Relaxed structures: TaZr on amorphous HfSiO4

The learned potential PET-MAD made the oxide and the electrode by melting and quenching. DFT then relaxed the atoms toward forces of 0.1 eV/Å.

A periodic stack of oxide and electrode (Hf19O76Si19Ta30Zr29), relaxed in r2SCAN:
173
Lattice="10.5 0 0 0 10.5 0 0 0 26.1076" pbc="T T T"
O 5.353 3.876 0.149
O 7.388 5.465 0.074
O 3.493 5.94 0.136
Si 6.619 6.917 0.075
Si 6.972 3.897 0.271
Si 3.802 4.346 0.264
O 3.329 8.543 0.384
Si 2.934 10.117 0.356
O 7.61 8.101 0.53
O 6.812 0.344 0.901
O 0.08 6.155 0.89
Si 10.367 10.475 0.945
O 4.057 0.496 1.107
Si 3.854 7.178 1.141
O 5.472 7.036 1.24
O 1.535 10.457 1.213
O 7.629 3.384 1.641
O 3.313 3.965 1.749
O 9.681 9.27 1.732
O 10.084 1.313 1.808
Si 5.472 0.541 1.898
Hf 7.757 9.278 2.151
O 0.484 3.435 2.389
O 3.2 7.08 2.588
Hf 0.381 5.408 2.69
O 5.668 9.659 2.785
O 5.423 1.784 2.886
Hf 8.998 2.77 2.871
Hf 1.283 1.444 3.101
O 8.12 0.644 3.308
Si 3.258 4.031 3.338
O 9.268 4.694 3.722
O 2.872 2.496 3.787
O 2.149 5.097 3.841
O 0.42 7.029 3.928
O 7.543 8.287 3.914
O 4.632 4.245 4.154
O 1.411 10.464 4.25
O 10.424 2.076 4.541
Hf 3.09 6.935 4.627
O 7.803 2.729 4.681
O 3.476 8.982 4.686
Si 7.667 1.075 4.799
Hf 4.803 2.169 4.81
O 5.093 7.026 4.78
Hf 5.432 9.044 4.794
O 6.18 0.562 5.167
O 7.53 6.045 5.398
Si 7.842 7.651 5.385
Si 0.187 7.146 5.503
Hf 8.816 4.42 5.767
O 8.72 0.59 5.926
O 3.628 1.083 5.948
O 9.349 8.017 5.896
O 1.598 7.782 6.033
Si 10.064 1.516 6.052
Hf 5.544 5.289 6.087
Hf 2.352 10.148 6.051
O 10.302 5.73 6.211
O 5.605 3.236 6.285
O 3.532 5.709 6.325
O 6.781 8.474 6.291
O 0.653 0.65 6.846
O 9.647 2.882 6.854
Ta 3.671 5.143 8.324
Zr 9.434 6.675 8.315
Zr 2.171 7.938 8.271
Zr 5.388 2.843 8.432
Zr 6.033 8.292 8.353
Zr 0.041 9.994 8.805
Zr 9.081 3.408 8.952
Ta 4.103 10.247 8.992
Ta 6.616 5.457 9.155
Zr 7.189 0.516 9.721
Zr 2.337 2.404 9.765
Zr 1.342 5.081 10.109
Zr 3.757 7.18 10.353
Ta 8.043 8.363 10.47
Ta 0.421 7.837 10.687
Ta 4.409 4.308 10.871
Ta 8.995 5.597 10.9
Ta 7.214 3.221 11.137
Zr 2.215 10.232 11.177
Ta 4.662 1.488 11.324
Ta 5.177 9.209 11.355
Ta 9.704 10.457 11.608
Ta 10.238 2.979 11.793
Ta 6.349 6.217 11.841
Zr 7.029 0.063 12.75
Zr 0.771 5.689 12.884
Ta 9.109 7.751 12.942
Zr 3.602 6.652 13.072
Zr 2.614 3.227 13.187
Zr 5.698 3.111 13.548
Ta 1.314 8.656 13.483
Ta 8.278 4.97 13.568
Ta 8.538 1.959 13.927
Zr 0.712 0.854 13.963
Ta 6.524 8.045 14.044
Zr 3.997 0.262 14.106
Ta 10.406 3.706 14.812
Ta 5.596 5.695 14.878
Ta 9.023 9.464 15.088
Ta 0.443 7.047 15.526
Ta 6.601 0.998 15.686
Ta 2.639 5.131 15.787
Zr 3.656 8.018 15.767
Ta 7.436 3.669 16.046
Ta 8.103 6.498 16.044
Ta 4.577 3.155 16.238
Ta 1.815 2.342 16.282
Zr 1.33 9.673 16.492
Zr 6.438 8.961 16.821
Zr 9.375 1.319 16.86
Ta 3.949 0.605 17.084
Zr 0.068 4.8 17.484
Zr 5.115 5.95 17.697
Zr 9.517 8.301 17.832
Ta 1.856 6.889 18.015
Si 7.791 4.755 18.279
Zr 6.242 2.169 18.377
Zr 2.87 3.829 18.534
Zr 3.734 8.87 18.648
Zr 1.519 0.903 18.835
O 9.178 4.369 19.189
O 10.464 7.186 19.379
O 6.602 5.244 19.479
O 10.082 1.545 19.649
O 1.96 2.449 20.266
Hf 0.148 3.817 20.414
O 7.934 0.563 20.814
O 6.335 2.59 20.758
O 4.004 3.858 20.753
Si 10.383 6.991 21.001
Si 9.431 1.145 21.074
Hf 5.847 4.623 21.2
O 10.12 5.457 21.436
Si 2.901 2.959 21.508
O 1.375 7.384 21.534
Si 6.682 1.239 21.613
O 9.272 7.99 21.701
O 5.453 0.236 21.79
O 9.393 2.673 21.771
O 10.252 0.221 22.083
O 1.757 3.938 22.163
O 4.889 5.953 22.437
O 6.764 7.788 22.405
O 3.406 1.92 22.608
O 7.244 4.55 22.623
O 2.208 9.789 22.683
Si 8.254 8.138 22.977
O 7.32 1.668 23.099
Hf 4.038 0.068 23.196
Si 5.467 7.245 23.203
Hf 2.2 7.759 23.202
O 4.225 8.34 23.221
Hf 8.522 3.465 23.467
O 8.111 9.594 23.718
Hf 0.663 0.079 23.836
O 0.524 2.071 24.051
Hf 1.357 3.859 24.104
O 8.712 7.089 24.119
O 1.571 6.017 24.153
O 0.704 8.43 24.407
O 9.95 4.577 24.454
O 5.467 0.167 24.605
O 5.868 7.065 24.763
Hf 7.302 0.51 24.85
O 2.63 0.128 24.973
Hf 10.35 6.585 25.082
O 7.593 2.859 25.244
O 2.891 3.592 25.297
O 9.859 0.133 25.541

A periodic stack of oxide and electrode (Hf19O76Si19Ta30Zr29), relaxed in r2SCAN:
173
Lattice="10.5 0 0 0 10.5 0 0 0 26.4473" pbc="T T T"
Si 9.349 7.073 0.03
Si 4.369 5.838 0.133
O 5.974 1.326 0.24
Hf 5.79 3.455 0.215
O 8.999 8.677 0.329
O 9.115 1.092 0.395
Si 1.808 7.278 0.447
O 5.72 9.276 0.683
Si 4.946 0.184 0.801
O 5.524 6.748 0.774
O 1.818 8.758 1.141
O 4.129 4.611 1.197
O 8.963 6.476 1.516
Hf 2.099 0.525 1.592
O 0.223 4.131 1.622
Si 5.507 8.031 1.721
O 1.922 6.365 1.833
Hf 2.158 4.149 1.945
Si 9.267 1.133 2.012
O 2.703 2.279 1.97
O 6.723 4.299 2.006
O 4.475 0.402 2.325
O 0.288 0.705 2.448
Hf 9.023 4.478 2.523
Hf 8.602 8.524 2.549
O 8.309 10.406 2.482
O 4.17 8.268 2.627
O 8.79 2.52 2.666
O 6.744 8.025 2.747
Hf 2.068 7.914 3.155
Si 6.107 4.581 3.519
O 0.014 7.999 3.534
O 5.04 5.839 3.624
O 2.366 9.879 3.662
O 2.311 4.126 3.911
O 5.449 3.231 4.098
O 10.037 5.005 4.118
Hf 4.547 9.953 4.118
O 7.392 5.052 4.409
O 2.814 6.881 4.638
O 8.558 8.943 4.745
O 6.102 0.47 4.847
Si 4.409 6.692 4.849
Si 9.99 8.307 5.084
O 4.916 8.239 5.199
O 3.577 0.848 5.292
Hf 1.607 0.527 5.371
Si 2.063 3.756 5.44
O 1.057 2.431 5.618
Hf 5.162 2.143 5.73
Si 10.192 5.327 5.661
O 0.619 9.233 5.771
O 9.876 6.925 5.921
O 3.455 3.423 6.229
O 1.206 4.97 6.157
O 4.889 5.978 6.247
Zr 7.43 10.261 6.386
Hf 7.075 5.339 6.595
O 9.133 4.6 6.667
O 6.136 3.586 6.816
Zr 5.213 7.894 7.511
Zr 0.119 2.076 7.799
Zr 4.288 4.56 8.014
Zr 0.639 9.536 7.983
Zr 8.099 7.998 8.134
Ta 2.928 1.206 8.351
Zr 6.945 2.714 8.633
Ta 5.705 0.112 8.685
Zr 9.436 5.014 8.852
Zr 1.447 6.756 9
Ta 8.58 0.14 9.271
Ta 3.362 9.089 9.524
Zr 6.725 5.877 9.688
Ta 1.944 3.484 9.854
Ta 9.372 7.871 10.367
Zr 1.076 0.634 10.468
Zr 9.491 2.66 10.644
Ta 4.91 3.527 10.703
Zr 3.578 6.07 10.731
Ta 6.387 8.839 10.653
Zr 3.893 1.001 11.149
Ta 6.721 1.208 11.314
Ta 1.249 8.303 11.507
Zr 0.294 5.453 11.732
Zr 7.693 4.241 12.052
Zr 9.182 10.305 12.193
Ta 3.658 8.945 12.446
Zr 2.107 3.192 12.774
Zr 5.682 6.819 12.951
Zr 8.592 7.345 13.179
Ta 6.263 9.773 13.412
Ta 5.003 4.05 13.542
Ta 9.731 2.51 13.624
Ta 2.821 6.177 13.647
Ta 1.574 0.171 13.686
Ta 4.189 1.295 14.133
Ta 7.074 1.984 14.063
Ta 0.858 8.055 14.219
Ta 0.316 4.988 14.583
Zr 7.696 4.922 15.049
Ta 3.831 8.84 15.104
Zr 9.011 10.095 15.106
Ta 0.933 2.077 15.586
Ta 2.907 3.964 15.627
Ta 6.793 7.993 15.667
Ta 4.849 5.972 15.895
Ta 6.057 0.238 16.128
Ta 5.472 3.112 16.233
Ta 9.538 7.165 16.189
Ta 2.092 6.693 16.322
Zr 8.572 2.25 16.527
Zr 1.198 9.725 16.584
Ta 3.418 1.114 16.697
Zr 0.2 4.659 17.335
Zr 7.127 6.05 17.756
Zr 8.15 9.259 17.793
Zr 4.555 8.385 17.858
Zr 3.605 5.188 18.408
Si 3.76 1.959 19.141
O 4.415 3.527 19.557
O 2.312 2.035 19.944
O 4.002 8.933 19.876
O 4.714 1.176 20.394
Si 3.533 7.317 20.355
O 2.275 6.172 20.733
O 7.306 3.111 20.775
O 4.939 6.58 20.906
Hf 5.408 2.993 21.322
O 10.296 2.28 21.556
Hf 4.216 10.085 21.612
Hf 1.716 2.085 21.8
O 8.334 0.198 21.902
O 3.196 8.18 21.938
O 6.065 9.388 21.975
Hf 8.445 2.188 22.105
Si 1.563 5.653 22.117
O 7.076 6.025 22.287
O 0.043 6.107 22.306
O 2.274 0.201 22.378
O 1.84 4.093 22.362
Si 5.504 6.16 22.368
O 3.763 2.483 22.506
O 4.925 4.639 22.604
Si 7.537 9.514 22.65
O 6.364 1.927 22.844
O 8.465 8.216 22.859
Hf 8.776 6.272 23.21
O 8.627 4.058 23.438
O 2.51 6.123 23.426
Si 3.311 7.559 23.464
O 4.885 7.122 23.554
O 4.349 10.457 23.735
Hf 3.476 3.849 23.958
O 1.813 2.193 24.09
O 8.65 1.69 24.295
O 7.291 9.998 24.284
Hf 5.783 1.003 24.419
Hf 2.253 0.039 24.48
O 2.636 8.581 24.468
O 0.295 10.058 24.573
Si 8.767 3.234 24.831
O 4.697 2.609 25.048
O 8.632 6.452 25.192
Hf 9.085 10.357 25.349
O 10.242 3.423 25.441
O 4.984 4.984 25.362
Si 1.194 2.736 25.527
O 7.561 3.566 25.864
O 2.261 3.896 25.879
O 3.129 6.752 26.125
O 0.445 6.964 26.128
O 1.296 1.307 26.307
O 3.561 0.17 26.386

A periodic stack of oxide and electrode (Hf19O76Si19Ta30Zr29), relaxed in r2SCAN:
173
Lattice="10.5 0 0 0 10.5 0 0 0 26.8097" pbc="T T T"
O 8.931 3.574 0.127
Hf 1.314 9.246 0.068
O 3.418 9.98 0.164
Si 8.437 8.93 0.285
O 1.542 3.074 0.486
O 8.111 0.026 0.55
O 5.202 7.777 0.596
Hf 7.182 4.235 0.71
O 0.856 0.294 1.093
O 3.941 1.785 1.168
Hf 10.322 4.414 1.201
O 2.31 7.903 1.323
O 6.759 2.253 1.648
O 8.215 8.082 1.63
Si 7.256 0.676 1.75
Hf 4.408 9.028 1.907
Hf 1.832 1.728 1.96
O 8.447 5.188 1.956
O 5.364 4.524 2.053
O 5.871 10.397 2.084
O 0.319 6.268 2.32
O 0.16 2.864 2.616
Si 1.671 7.147 2.642
Hf 4.929 2.658 2.839
O 2.986 10.222 2.907
O 8.283 0.585 3.069
Hf 8.725 6.852 3.11
O 2.951 3 3.242
O 2.897 6.321 3.327
O 1.069 8.464 3.494
Hf 4.941 5.925 3.62
O 4.938 8.048 3.551
O 6.875 6.519 3.867
Si 1.892 9.786 4.047
O 1.179 0.84 4.071
O 8.229 3.13 4.292
O 8.378 8.635 4.33
Hf 9.934 2.16 4.387
O 5.687 3.972 4.46
Si 8.169 10.23 4.465
O 4.565 1.649 4.611
O 9.457 5.805 4.744
O 6.676 10.255 5.087
Hf 2.652 2.335 5.194
Si 6.996 3.442 5.259
Hf 6.382 8.162 5.326
O 9.159 0.55 5.461
O 2.383 9.41 5.514
O 0.622 3.054 5.675
O 4.865 6.509 5.666
Si 8.687 5.757 6.116
O 3.004 3.973 6.208
O 6.776 2.217 6.301
O 7.51 4.597 6.321
O 1.521 6.71 6.412
O 7.747 7.034 6.446
Hf 3.265 7.738 6.368
O 4.86 9.202 6.361
Hf 5.229 0.758 6.466
O 3.199 1.296 6.833
Hf 1.255 4.813 6.983
O 9.717 5.635 7.374
Zr 5.678 5.956 7.667
Zr 8.241 0.406 7.753
Zr 3.673 3.19 8.181
Zr 6.882 3.289 8.393
Zr 0.79 7.384 8.43
Zr 8.304 7.829 8.396
Ta 5.54 8.862 8.437
Zr 2.637 10.441 8.578
Zr 0.432 2.272 8.978
Ta 3.558 7.144 9.236
Ta 9.497 4.758 9.366
Ta 5.519 1.069 9.474
Ta 10.105 10.011 9.543
Ta 1.839 5.035 10.032
Zr 6.532 6.688 10.419
Ta 8.458 2.068 10.451
Ta 5.016 4.165 10.591
Ta 3.006 2.097 10.696
Zr 7.459 9.664 10.805
Ta 4.257 9.825 10.979
Zr 1.602 8.415 11.119
Ta 9.745 6.615 11.293
Ta 0.121 3.621 11.713
Zr 0.635 0.667 11.862
Ta 7.948 4.244 12.122
Zr 4.036 7.216 12.155
Zr 5.805 1.818 12.345
Ta 1.758 5.444 13.211
Ta 7.066 6.512 13.169
Zr 8.983 8.839 13.172
Zr 8.531 1.482 13.458
Zr 2.751 2.527 13.488
Zr 5 4.595 13.536
Zr 5.997 9.404 13.457
Zr 3.214 10.148 13.83
Ta 1.036 8.03 13.967
Ta 9.526 6.004 14.308
Ta 0.209 3.297 14.527
Ta 0.447 0.279 14.722
Ta 3.86 7.145 14.903
Ta 7.815 3.828 15.138
Zr 5.123 2.239 15.551
Ta 6.818 7.518 15.573
Ta 2.909 4.358 15.695
Zr 7.303 0.132 16.051
Zr 9.472 8.563 16.274
Ta 4.776 9.55 16.274
Ta 2.237 1.62 16.408
Ta 9.496 1.776 16.429
Ta 5.727 5.122 16.44
Zr 1.117 6.47 16.427
Ta 2.071 9.215 16.474
Zr 0.082 4.061 17.371
Ta 8.19 6.086 17.688
Zr 4.13 7.102 17.655
Zr 7.35 3.188 17.955
Ta 6.743 8.595 18.103
Zr 3.687 3.471 18.229
Zr 4.468 0.641 18.4
O 7.519 7.106 19.446
O 0.25 4.26 19.683
Si 9.163 4.917 19.794
O 7.053 9.523 20.051
O 8.19 3.563 20.171
O 2.797 3.655 20.269
O 4.986 0.524 20.688
Si 1.45 4.405 20.765
Si 6.512 0.131 21.096
O 5.728 3.417 21.057
O 1.826 5.947 21.092
O 7.477 1.398 21.206
Hf 4.129 2.34 21.216
Hf 7.24 7.853 21.256
Si 7.258 2.992 21.364
O 9.197 5.532 21.368
O 0.875 3.668 22.098
O 5.618 7.111 22.088
O 1.772 8.373 22.199
Si 1.84 6.791 22.482
O 8.733 7.718 22.526
O 6.683 9.753 22.478
O 2.042 1.37 22.597
Si 9.382 6.262 22.819
O 7.628 3.441 22.857
O 3.339 3.473 22.984
Si 1.799 2.895 23.164
O 5.276 1.682 23.258
O 0.456 6.344 23.27
O 3.27 6.47 23.263
Hf 2.179 9.959 23.274
Si 4.895 6.567 23.419
O 5.621 5.057 23.639
O 4.029 9.639 23.676
Si 7.183 4.473 24.028
O 8.391 5.557 23.967
Hf 5.662 10.478 24.115
O 1.246 3.181 24.639
Hf 4.584 3.238 24.605
O 5.326 7.383 24.757
O 1.416 9.703 24.956
O 6.603 3.566 25.286
O 3.53 1.705 25.376
O 3.354 4.365 25.68
O 5.648 0.554 26.045
Si 1.791 4.013 25.964
O 7.329 8.466 25.952
Si 6.153 7.337 26.193
O 0.815 5.21 26.426
O 6.768 5.88 26.465
Si 4.15 0.871 26.615
O 9.945 8.686 26.616
